Relaxed structures from a DFT study of tricarbonyl(1,3-cyclohexadiene)ruthenium adsorbed on hydroxylated α-Al2O3(0001), with 15.3 bridging OH per nm²

They can include metastable forms and reference structures, such as a clean host or a free molecule. Learned potentials proposed many of the starting structures, and made any amorphous part.

The free adsorbate (C9H8O3Ru), relaxed in r2SCAN+rVV10:
21
C9H8O3Ru
Ru -1.124 0.045 0.372
C 1.378 -0.564 -1.344
C 1.602 0.869 -0.839
C 0.818 1.126 0.431
C 0.784 0.122 1.454
C 0.577 -1.197 0.988
C 0.435 -1.322 -0.433
H 2.33 -1.104 -1.401
H 0.97 -0.557 -2.356
H 2.666 1.046 -0.644
H 1.305 1.596 -1.597
H 0.812 2.157 0.772
H 0.8 0.35 2.512
H 0.427 -2.021 1.675
H 0.117 -2.293 -0.799
C -1.653 0.724 -1.329
O -1.889 1.126 -2.376
C -2.056 1.286 1.491
O -2.588 2.054 2.155
C -2.463 -1.307 0.581
O -3.247 -2.136 0.686

A slab (Al49C9H29O87Ru), relaxed in r2SCAN+rVV10 with the first 35 atoms held:
175
Lattice="12.5758 0 0 -6.2879 10.891 0 0 0 28" pbc="T T F"
Al 0.001 0 5
Al 8.085 1.556 5
Al 3.594 3.112 5
Al -0.897 4.668 5
Al 7.187 6.224 5
Al 2.696 7.78 5
Al -1.796 9.335 5
O 11.002 0.59 5.137
O 1.299 1.069 5.137
O 3.871 1.453 5.137
O 6.511 2.146 5.137
O 9.383 2.625 5.137
O -0.621 3.009 5.137
O 2.019 3.702 5.137
O 4.892 4.181 5.137
O 7.464 4.565 5.137
O -2.472 5.258 5.137
O 0.401 5.737 5.137
O 2.972 6.121 5.137
O 5.612 6.814 5.137
O -4.091 7.293 5.137
O -1.519 7.677 5.137
O 1.121 8.369 5.137
O 3.994 8.848 5.137
O 6.565 9.233 5.137
O -3.37 9.925 5.137
O -0.498 10.404 5.137
O 2.074 10.789 5.137
Al 5.391 1.038 6.002
Al 0.899 2.594 6.002
Al 8.984 4.149 6.002
Al 4.492 5.705 6.002
Al 0.001 7.261 6.002
Al -4.49 8.817 6.002
Al 3.594 10.373 6.002
Al 2.696 0.519 6.281
Al 10.78 2.075 6.28
Al 6.288 3.631 6.281
Al 1.798 5.187 6.281
Al -2.694 6.742 6.281
Al 5.391 8.298 6.282
Al 0.899 9.854 6.28
O 4.275 0.065 7.28
O 6.789 0.559 7.276
O 9.599 0.933 7.279
O -0.217 1.621 7.282
O 2.296 2.115 7.278
O 5.106 2.489 7.278
O 7.869 3.178 7.278
O 10.383 3.671 7.276
O 0.615 4.044 7.279
O 3.376 4.733 7.282
O 5.89 5.227 7.279
O 8.699 5.601 7.279
O -1.113 6.289 7.28
O 1.4 6.783 7.279
O 4.208 7.157 7.28
O 6.97 7.845 7.282
O -3.092 8.338 7.279
O -0.283 8.712 7.279
O 2.479 9.4 7.281
O 4.992 9.895 7.28
O -4.774 10.268 7.279
Al 8.086 1.556 8.145
Al -0.897 4.666 8.15
Al 3.594 3.11 8.153
Al 7.187 6.221 8.155
Al 2.697 7.778 8.151
Al -1.795 9.334 8.151
Al -6.285 10.89 8.151
Al 5.386 1.039 8.611
Al 0.896 2.595 8.612
Al 8.98 4.153 8.611
Al 4.49 5.705 8.613
Al -0.002 7.261 8.612
Al -4.493 8.815 8.613
Al 3.592 10.374 8.61
O 8.362 0.12 9.462
O 11.182 0.478 9.478
O 1.112 0.964 9.467
O 3.866 1.675 9.461
O 6.696 2.035 9.46
O 9.197 2.522 9.461
O -0.621 3.231 9.464
O 2.202 3.589 9.471
O 4.704 4.074 9.467
O 7.459 4.787 9.462
O -2.284 5.146 9.463
O 0.217 5.632 9.466
O 2.971 6.346 9.465
O 5.796 6.701 9.47
O 8.298 7.186 9.469
O -1.52 7.9 9.464
O 1.305 8.258 9.47
O 3.808 8.745 9.469
O 6.563 9.457 9.464
O -3.187 9.812 9.467
O -0.685 10.299 9.464
Al 2.699 0.517 10.386
Al 10.777 2.076 10.39
Al 6.287 3.63 10.388
Al 1.8 5.185 10.388
Al -2.693 6.739 10.39
Al 5.393 8.296 10.386
Al 0.896 9.853 10.383
Al 12.558 0.02 10.721
Al 8.06 1.577 10.708
Al 3.573 3.131 10.728
Al -0.917 4.691 10.718
Al 7.167 6.241 10.731
Al 2.674 7.799 10.723
Al -1.819 9.351 10.723
O 6.933 0.445 11.597
H 4.824 0.597 11.646
O 9.592 1.119 11.584
O -0.414 1.546 11.629
O 2.449 1.997 11.614
H 0.34 2.162 11.643
O 5.118 2.651 11.555
O 7.663 3.096 11.626
O -2.043 3.557 11.603
H 8.411 3.717 11.636
O 0.621 4.213 11.572
O 3.171 4.654 11.629
O 6.036 5.112 11.607
O 8.712 5.761 11.556
O -1.321 6.208 11.626
O 1.553 6.669 11.616
O 4.216 7.328 11.569
O 6.763 7.766 11.629
O -2.948 8.222 11.605
O -0.275 8.88 11.57
O 2.281 9.331 11.626
O 5.147 9.782 11.62
H 3.034 9.947 11.603
O -4.766 10.434 11.568
O -2.218 10.874 11.627
H 3.93 5.261 11.651
H -0.571 6.827 11.656
H 7.524 8.372 11.651
H 7.319 0.173 12.433
H 2.847 1.712 12.44
H -1.652 3.285 12.436
H 6.398 4.823 12.448
H 1.958 6.376 12.435
H -2.585 7.932 12.445
H 5.56 9.475 12.431
H 9.645 1.482 12.472
H 5.322 2.792 12.479
H 0.78 4.488 12.474
H 8.925 5.897 12.478
H 4.391 7.575 12.477
H -0.125 9.153 12.475
H -4.586 10.681 12.474
H 11.373 0.957 13.624
H 3.12 10.23 13.707
O 6.265 1.728 14.421
O 9.569 4.561 14.405
C 10.927 0.655 14.57
C 3.55 10.639 14.615
C 7.366 1.701 14.746
C 9.437 3.467 14.729
Ru 9.163 1.699 15.405
C 11.295 1.214 15.837
H -0.563 2.028 15.81
C 2.994 10.421 15.916
H 2.063 9.862 15.953
H 6.05 10.661 17.019
C 11.386 0.312 17.051
H 4.282 9.184 17.087
C 3.919 10.219 17.097
C 8.783 2.193 17.203
H 11.413 0.923 17.955
H 3.355 10.334 18.024
O 8.604 2.43 18.309

A slab (Al49C9H29O87Ru), relaxed in r2SCAN+rVV10 with the first 35 atoms held:
175
Lattice="12.5758 0 0 -6.2879 10.891 0 0 0 28" pbc="T T F"
Al 0.001 0 5
Al 8.085 1.556 5
Al 3.594 3.112 5
Al -0.897 4.668 5
Al 7.187 6.224 5
Al 2.696 7.78 5
Al -1.796 9.335 5
O 11.002 0.59 5.137
O 1.299 1.069 5.137
O 3.871 1.453 5.137
O 6.511 2.146 5.137
O 9.383 2.625 5.137
O -0.621 3.009 5.137
O 2.019 3.702 5.137
O 4.892 4.181 5.137
O 7.464 4.565 5.137
O -2.472 5.258 5.137
O 0.401 5.737 5.137
O 2.972 6.121 5.137
O 5.612 6.814 5.137
O -4.091 7.293 5.137
O -1.519 7.677 5.137
O 1.121 8.369 5.137
O 3.994 8.848 5.137
O 6.565 9.233 5.137
O -3.37 9.925 5.137
O -0.498 10.404 5.137
O 2.074 10.789 5.137
Al 5.391 1.038 6.002
Al 0.899 2.594 6.002
Al 8.984 4.149 6.002
Al 4.492 5.705 6.002
Al 0.001 7.261 6.002
Al -4.49 8.817 6.002
Al 3.594 10.373 6.002
Al 2.695 0.519 6.281
Al 10.78 2.075 6.281
Al 6.289 3.631 6.281
Al 1.797 5.187 6.281
Al -2.694 6.743 6.281
Al 5.391 8.299 6.281
Al 0.899 9.854 6.281
O 4.276 0.065 7.281
O 6.789 0.559 7.279
O 9.597 0.932 7.28
O -0.217 1.621 7.28
O 2.297 2.114 7.277
O 5.107 2.488 7.279
O 7.868 3.177 7.282
O 10.381 3.671 7.278
O 0.614 4.045 7.277
O 3.378 4.732 7.279
O 5.891 5.226 7.277
O 8.699 5.6 7.279
O -1.115 6.289 7.28
O 1.398 6.784 7.279
O 4.208 7.156 7.278
O 6.971 7.845 7.279
O -3.091 8.338 7.278
O -0.283 8.712 7.28
O 2.477 9.4 7.282
O 4.991 9.894 7.279
O -4.775 10.268 7.279
Al -0.897 4.666 8.149
Al 7.187 6.222 8.149
Al -1.795 9.335 8.15
Al 8.085 1.554 8.152
Al 3.594 3.11 8.15
Al 2.697 7.777 8.152
Al -6.287 10.89 8.152
Al 5.386 1.039 8.613
Al 0.896 2.592 8.611
Al 8.979 4.149 8.612
Al 4.491 5.704 8.611
Al -0.002 7.262 8.61
Al -4.495 8.818 8.611
Al 3.59 10.373 8.612
O 8.361 0.119 9.468
O 11.184 0.478 9.469
O 1.11 0.962 9.465
O 3.867 1.675 9.464
O 6.695 2.033 9.47
O 9.197 2.52 9.468
O -0.624 3.233 9.462
O 2.204 3.591 9.461
O 4.706 4.074 9.466
O 7.462 4.787 9.465
O -2.29 5.145 9.47
O 0.213 5.632 9.463
O 2.969 6.342 9.458
O 5.8 6.702 9.458
O 8.299 7.188 9.464
O -1.52 7.9 9.466
O 1.301 8.256 9.477
O 3.804 8.742 9.466
O 6.563 9.456 9.462
O -3.188 9.813 9.467
O -0.683 10.3 9.468
Al 2.693 0.517 10.393
Al 10.781 2.074 10.387
Al 6.289 3.629 10.392
Al 1.799 5.183 10.38
Al -2.698 6.741 10.385
Al 5.392 8.296 10.383
Al 0.9 9.852 10.391
Al 12.551 0.019 10.725
Al 8.063 1.578 10.724
Al 3.571 3.128 10.721
Al -0.919 4.687 10.719
Al 7.163 6.243 10.719
Al 2.679 7.793 10.725
Al -1.822 9.358 10.717
O 4.225 7.317 11.547
O 6.944 0.44 11.617
O 9.604 1.103 11.572
O -0.423 1.542 11.627
O 2.431 2.004 11.591
H 0.335 2.151 11.648
O 5.111 2.651 11.568
O 7.658 3.096 11.631
O -2.038 3.558 11.617
O 0.623 4.215 11.561
O 3.172 4.649 11.627
O 6.03 5.115 11.599
H 3.929 5.26 11.637
O 8.705 5.768 11.571
O -1.312 6.218 11.621
O 1.557 6.66 11.609
H -0.567 6.844 11.596
O 6.762 7.763 11.624
O -2.945 8.223 11.608
O -0.286 8.886 11.585
O 2.276 9.314 11.638
O 5.135 9.777 11.605
O -4.772 10.433 11.569
O -2.224 10.875 11.629
H 4.805 0.612 11.655
H 8.406 3.717 11.66
H 7.513 8.381 11.651
H 3.036 9.921 11.658
H 7.354 0.162 12.44
H -1.624 3.26 12.431
H 1.942 6.348 12.435
H -2.551 7.947 12.438
H 5.509 9.485 12.439
H 9.77 1.374 12.474
H 2.743 1.772 12.468
H 5.28 2.898 12.477
H 0.81 4.451 12.469
H 6.378 4.865 12.457
H 8.851 6.044 12.475
H 4.46 7.453 12.463
H -0.183 9.226 12.475
H -4.601 10.681 12.477
H 1.555 8.245 13.632
H -0.285 6.479 13.661
O 4.819 6.297 14.432
O 1.688 3.134 14.5
C 0.126 6.881 14.581
C 1.145 7.868 14.566
C 1.786 4.23 14.829
C 3.734 6.179 14.791
Ru 1.955 6.026 15.464
H -0.864 5.511 15.903
C -0.209 6.378 15.879
C 1.677 8.205 15.852
H 2.564 8.832 15.854
C -0.367 7.341 17.036
H -1.355 7.812 16.971
C 0.738 8.408 17.022
H 0.303 9.412 16.957
C 2.368 5.627 17.281
H -0.355 6.786 17.976
H 1.309 8.385 17.953
O 2.567 5.443 18.394

A slab (Al49C9H29O87Ru), relaxed in r2SCAN+rVV10 with the first 35 atoms held:
175
Lattice="12.5758 0 0 -6.2879 10.891 0 0 0 28" pbc="T T F"
Al 0.001 0 5
Al 8.085 1.556 5
Al 3.594 3.112 5
Al -0.897 4.668 5
Al 7.187 6.224 5
Al 2.696 7.78 5
Al -1.796 9.335 5
O 11.002 0.59 5.137
O 1.299 1.069 5.137
O 3.871 1.453 5.137
O 6.511 2.146 5.137
O 9.383 2.625 5.137
O -0.621 3.009 5.137
O 2.019 3.702 5.137
O 4.892 4.181 5.137
O 7.464 4.565 5.137
O -2.472 5.258 5.137
O 0.401 5.737 5.137
O 2.972 6.121 5.137
O 5.612 6.814 5.137
O -4.091 7.293 5.137
O -1.519 7.677 5.137
O 1.121 8.369 5.137
O 3.994 8.848 5.137
O 6.565 9.233 5.137
O -3.37 9.925 5.137
O -0.498 10.404 5.137
O 2.074 10.789 5.137
Al 5.391 1.038 6.002
Al 0.899 2.594 6.002
Al 8.984 4.149 6.002
Al 4.492 5.705 6.002
Al 0.001 7.261 6.002
Al -4.49 8.817 6.002
Al 3.594 10.373 6.002
Al 2.695 0.519 6.281
Al 10.78 2.075 6.281
Al 6.289 3.631 6.281
Al 1.797 5.187 6.281
Al -2.694 6.743 6.281
Al 5.39 8.299 6.281
Al 0.899 9.855 6.281
O 4.276 0.066 7.28
O 6.789 0.559 7.279
O 9.597 0.933 7.28
O -0.217 1.621 7.28
O 2.297 2.115 7.277
O 5.106 2.489 7.28
O 7.868 3.177 7.282
O 10.381 3.671 7.278
O 0.614 4.045 7.278
O 3.378 4.733 7.279
O 5.891 5.226 7.277
O 8.699 5.601 7.279
O -1.115 6.289 7.281
O 1.398 6.784 7.279
O 4.208 7.157 7.278
O 6.971 7.845 7.279
O -3.091 8.339 7.278
O -0.283 8.712 7.28
O 2.477 9.4 7.282
O 4.991 9.894 7.279
O -4.775 10.268 7.279
Al 7.187 6.222 8.149
Al -1.795 9.335 8.149
Al 0.001 -0.001 8.152
Al 8.085 1.555 8.152
Al 3.594 3.111 8.151
Al -0.897 4.666 8.15
Al 2.697 7.778 8.152
Al 5.387 1.04 8.613
Al 0.896 2.594 8.611
Al 8.979 4.15 8.612
Al 4.49 5.705 8.611
Al -0.002 7.262 8.611
Al -4.495 8.819 8.61
Al 3.59 10.373 8.612
O 8.36 0.12 9.468
O 11.184 0.478 9.468
O 1.11 0.964 9.466
O 3.867 1.676 9.465
O 6.694 2.033 9.471
O 9.197 2.521 9.468
O -0.624 3.233 9.461
O 2.205 3.591 9.461
O 4.706 4.076 9.467
O 7.462 4.788 9.466
O -2.29 5.146 9.47
O 0.212 5.632 9.465
O 2.968 6.343 9.459
O 5.8 6.702 9.459
O 8.299 7.189 9.464
O -1.52 7.901 9.466
O 1.301 8.257 9.478
O 3.804 8.742 9.466
O 6.563 9.456 9.462
O -3.188 9.815 9.466
O -0.684 10.301 9.467
Al 2.693 0.519 10.392
Al 10.781 2.074 10.387
Al 6.289 3.63 10.393
Al 1.799 5.185 10.383
Al -2.698 6.742 10.384
Al 5.392 8.296 10.383
Al 0.899 9.854 10.39
Al 12.551 0.019 10.725
Al 8.064 1.579 10.724
Al 3.571 3.13 10.721
Al -0.918 4.687 10.721
Al 7.164 6.244 10.72
Al 2.679 7.793 10.726
Al -1.823 9.358 10.715
O 4.225 7.318 11.547
O 6.944 0.442 11.618
O 9.605 1.104 11.572
O -0.423 1.543 11.627
O 2.434 2.005 11.596
H 0.335 2.151 11.644
O 5.111 2.652 11.569
O 7.66 3.098 11.631
O -2.038 3.558 11.617
O 0.625 4.212 11.554
O 3.171 4.651 11.627
O 6.032 5.115 11.603
H 3.925 5.265 11.641
O 8.705 5.77 11.571
O -1.312 6.219 11.621
O 1.553 6.663 11.61
H -0.563 6.84 11.595
O 6.763 7.764 11.624
O -2.945 8.224 11.607
O -0.287 8.891 11.586
O 2.278 9.317 11.636
O 5.135 9.778 11.605
O -4.771 10.434 11.569
O -2.224 10.876 11.629
H 4.807 0.612 11.653
H 8.408 3.717 11.659
H 7.513 8.382 11.65
H 3.038 9.925 11.653
H 7.355 0.163 12.44
H -1.628 3.262 12.434
H 1.927 6.359 12.443
H -2.549 7.947 12.437
H 5.509 9.485 12.44
H 9.772 1.372 12.474
H 2.765 1.762 12.463
H 5.279 2.901 12.477
H 0.831 4.395 12.47
H 6.392 4.859 12.455
H 8.852 6.047 12.475
H 4.459 7.459 12.463
H -0.197 9.243 12.472
H -4.601 10.682 12.477
H 1.54 8.385 13.615
H -0.276 6.596 13.658
O 1.694 3.339 14.545
O 4.803 6.564 14.504
C 0.108 7.032 14.573
C 1.112 8.035 14.55
C 1.792 4.432 14.883
C 3.719 6.416 14.858
Ru 1.935 6.233 15.507
C 1.61 8.417 15.837
H 2.486 9.059 15.841
H -0.882 5.679 15.91
C -0.243 6.556 15.877
H -1.436 7.985 16.924
H 0.183 9.625 16.87
C -0.437 7.542 17.009
C 0.642 8.635 16.98
C 2.324 5.87 17.339
H 1.192 8.659 17.923
H -0.42 7.008 17.961
O 2.505 5.705 18.458

A slab (Al49C9H29O87Ru), relaxed in r2SCAN+rVV10 with the first 35 atoms held:
175
Lattice="12.5758 0 0 -6.2879 10.891 0 0 0 28" pbc="T T F"
Al 0.001 0 5
Al 8.085 1.556 5
Al 3.594 3.112 5
Al -0.897 4.668 5
Al 7.187 6.224 5
Al 2.696 7.78 5
Al -1.796 9.335 5
O 11.002 0.59 5.137
O 1.299 1.069 5.137
O 3.871 1.453 5.137
O 6.511 2.146 5.137
O 9.383 2.625 5.137
O -0.621 3.009 5.137
O 2.019 3.702 5.137
O 4.892 4.181 5.137
O 7.464 4.565 5.137
O -2.472 5.258 5.137
O 0.401 5.737 5.137
O 2.972 6.121 5.137
O 5.612 6.814 5.137
O -4.091 7.293 5.137
O -1.519 7.677 5.137
O 1.121 8.369 5.137
O 3.994 8.848 5.137
O 6.565 9.233 5.137
O -3.37 9.925 5.137
O -0.498 10.404 5.137
O 2.074 10.789 5.137
Al 5.391 1.038 6.002
Al 0.899 2.594 6.002
Al 8.984 4.149 6.002
Al 4.492 5.705 6.002
Al 0.001 7.261 6.002
Al -4.49 8.817 6.002
Al 3.594 10.373 6.002
Al 2.695 0.519 6.281
Al 10.78 2.075 6.281
Al 6.289 3.631 6.282
Al 1.797 5.187 6.282
Al -2.694 6.742 6.281
Al 5.39 8.298 6.282
Al 0.899 9.854 6.281
O 4.275 0.066 7.282
O 6.789 0.56 7.279
O 9.598 0.933 7.279
O -0.215 1.621 7.279
O 2.299 2.115 7.278
O 5.107 2.489 7.28
O 7.868 3.177 7.282
O 10.381 3.671 7.278
O 0.615 4.044 7.279
O 3.378 4.734 7.28
O 5.891 5.227 7.279
O 8.7 5.601 7.28
O -1.115 6.288 7.281
O 1.399 6.782 7.279
O 4.208 7.156 7.28
O 6.97 7.845 7.282
O -3.092 8.338 7.278
O -0.283 8.711 7.278
O 2.479 9.401 7.281
O 4.993 9.894 7.278
O -4.774 10.268 7.279
Al -1.794 9.333 8.148
Al 0.001 0 8.15
Al 8.087 1.554 8.152
Al 3.595 3.112 8.15
Al -0.897 4.665 8.152
Al 7.187 6.222 8.152
Al 2.697 7.778 8.153
Al 5.388 1.038 8.61
Al 0.896 2.595 8.611
Al 8.98 4.149 8.612
Al 4.489 5.708 8.614
Al 0 7.259 8.611
Al -4.496 8.818 8.612
Al 3.592 10.372 8.613
O 8.36 0.122 9.464
O 11.187 0.48 9.463
O 1.113 0.964 9.463
O 3.872 1.679 9.466
O 6.691 2.033 9.474
O 9.195 2.52 9.468
O -0.625 3.23 9.461
O 2.207 3.591 9.463
O 4.708 4.078 9.468
O 7.464 4.79 9.465
O -2.289 5.144 9.469
O 0.212 5.63 9.466
O 2.97 6.343 9.466
O 5.797 6.702 9.471
O 8.301 7.19 9.467
O -1.52 7.899 9.463
O 1.305 8.256 9.468
O 3.806 8.741 9.466
O 6.565 9.456 9.466
O -3.189 9.808 9.472
O -0.682 10.297 9.462
Al 2.694 0.518 10.383
Al 10.781 2.071 10.387
Al 6.291 3.632 10.387
Al 1.796 5.184 10.39
Al -2.693 6.739 10.38
Al 5.39 8.298 10.397
Al 0.903 9.852 10.385
Al 12.555 0.016 10.72
Al 8.063 1.577 10.726
Al 3.571 3.134 10.72
Al -0.919 4.683 10.726
Al 7.166 6.249 10.723
Al 2.673 7.797 10.727
Al -1.814 9.351 10.715
O 6.937 0.444 11.613
H 4.839 0.604 11.602
O 9.605 1.099 11.568
O -0.419 1.538 11.63
O 2.437 2.003 11.596
H 0.332 2.156 11.637
O 5.107 2.666 11.59
O 7.664 3.099 11.63
O -2.043 3.552 11.612
O 0.624 4.208 11.555
O 3.169 4.652 11.63
O 6.048 5.111 11.618
O 8.709 5.773 11.57
O -1.316 6.21 11.626
O 1.541 6.668 11.606
H -0.548 6.807 11.642
O 4.213 7.32 11.573
O 6.761 7.764 11.633
O -2.918 8.219 11.639
O -0.274 8.882 11.568
O 2.273 9.322 11.627
O 5.129 9.783 11.59
H 3.031 9.932 11.645
O -4.766 10.441 11.58
O -2.207 10.885 11.602
H 8.42 3.71 11.65
H 3.914 5.276 11.654
H 7.5 8.393 11.674
H 7.338 0.154 12.436
H -1.65 3.271 12.441
H 6.471 4.829 12.433
H 1.902 6.378 12.447
H -2.444 7.858 12.394
H 9.778 1.347 12.476
H 2.773 1.73 12.454
H 5.247 3.032 12.464
H 0.82 4.37 12.477
H 8.866 6.052 12.472
H 4.389 7.572 12.479
H -0.099 9.136 12.474
H 5.451 9.554 12.464
H -4.636 10.763 12.475
H -2.8 9.746 13.641
H 4.509 1.141 13.742
O 1.33 3.452 14.46
O 5.989 10.104 14.499
C -2.6 10.21 14.6
C 4.248 0.619 14.655
C 1.665 2.407 14.795
C -5.653 10.696 14.811
Ru 2.195 0.69 15.462
H -3.585 8.759 15.838
C -3.007 9.678 15.866
C 4.312 1.203 15.958
H 4.579 2.255 16.004
H -1.304 9.089 17.013
H 5.877 0.321 17.114
C 4.781 0.363 17.128
C -2.101 9.839 17.068
C 1.619 0.922 17.263
H -2.664 9.618 17.977
H 4.507 0.858 18.062
O 1.342 1.031 18.369
